Relaxed structures: In0.5Ga0.5As/In0.5Al0.5As0.875P0.125 on InP(001)

Each layer is strained to the substrate's lattice, and an alloy is one quasirandom cell.

A superlattice of the two layers (Al12As45Ga12In24P3), relaxed in r2SCAN:
96
Lattice="8.3226 0 0 0 8.3226 0 0 0 34.9479" pbc="T T T"
Ga 4.163 4.195 0.683
Ga 8.319 4.2 0.659
Ga 4.175 8.275 0.665
In 8.303 8.285 0.69
As 2.075 4.168 2.005
As 6.243 4.262 2.051
As 2.194 8.32 2.097
As 6.123 8.213 2.164
In 2.125 2.117 3.618
In 6.204 2.114 3.586
In 2.114 6.21 3.624
Ga 6.199 6.197 3.579
As 8.2 6.241 4.998
As 8.318 2.072 5.114
As 4.277 6.137 5.12
As 4.175 2.19 5.237
Ga 4.207 4.201 6.638
In 8.283 4.195 6.625
In 4.202 8.289 6.638
In 8.272 8.28 6.633
As 2.186 4.268 8.038
As 6.139 4.164 8.16
As 2.075 8.215 8.151
As 6.239 0.006 8.274
Ga 2.117 6.206 9.546
In 2.113 2.114 9.554
Ga 6.201 2.118 9.58
Ga 6.21 6.214 9.563
As 0.001 6.135 10.863
As 8.217 2.191 10.969
As 4.164 6.245 10.972
As 4.261 2.071 11.08
Ga 4.194 4.192 12.369
Ga 8.279 4.2 12.374
Ga 4.2 8.284 12.412
In 8.292 8.291 12.37
As 2.086 4.165 13.657
As 2.173 0.003 13.788
As 6.223 4.263 13.794
As 6.158 8.217 13.902
In 2.119 2.132 15.298
In 6.205 2.111 15.324
In 2.112 6.196 15.295
Ga 6.203 6.206 15.315
As 8.224 6.137 16.721
As 0.012 2.184 16.838
As 4.254 6.216 16.83
As 4.149 2.096 16.949
Al 8.269 4.196 18.23
In 0.007 8.286 18.227
Al 4.166 8.287 18.205
Al 4.211 4.19 18.254
P 6.242 4.171 19.528
As 6.128 0 19.642
As 2.078 4.28 19.557
As 2.204 8.211 19.681
In 2.117 2.123 21.086
In 6.202 2.16 21.104
Al 2.118 6.203 21.1
In 6.199 6.172 21.118
As 0.111 6.234 22.497
As 0.003 2.084 22.608
As 4.041 6.125 22.636
As 4.153 2.195 22.728
In 0.045 4.196 24.13
Al 4.122 4.184 24.144
In 0.041 8.285 24.119
In 4.122 8.3 24.138
As 6.143 4.269 25.538
As 2.187 4.156 25.664
As 6.252 8.227 25.651
As 2.07 0.014 25.779
Al 2.109 6.208 27.043
Al 6.213 6.213 27.027
Al 2.065 2.126 27.09
In 6.247 2.12 27.063
As 8.32 6.114 28.331
P 0.103 2.203 28.438
As 4.165 6.237 28.442
As 4.054 2.082 28.547
In 0.051 0.005 29.772
Al 8.319 4.144 29.82
Al 4.18 4.185 29.847
Al 4.13 8.293 29.843
P 6.246 4.152 31.062
As 6.167 0.009 31.181
As 2.092 4.258 31.203
As 2.172 8.222 31.328
In 6.225 6.165 32.642
In 2.117 2.119 32.749
In 6.209 2.16 32.661
Al 2.105 6.197 32.722
As 0.079 6.146 34.111
As 8.291 2.177 34.23
As 4.09 6.215 34.194
As 4.199 2.092 34.332
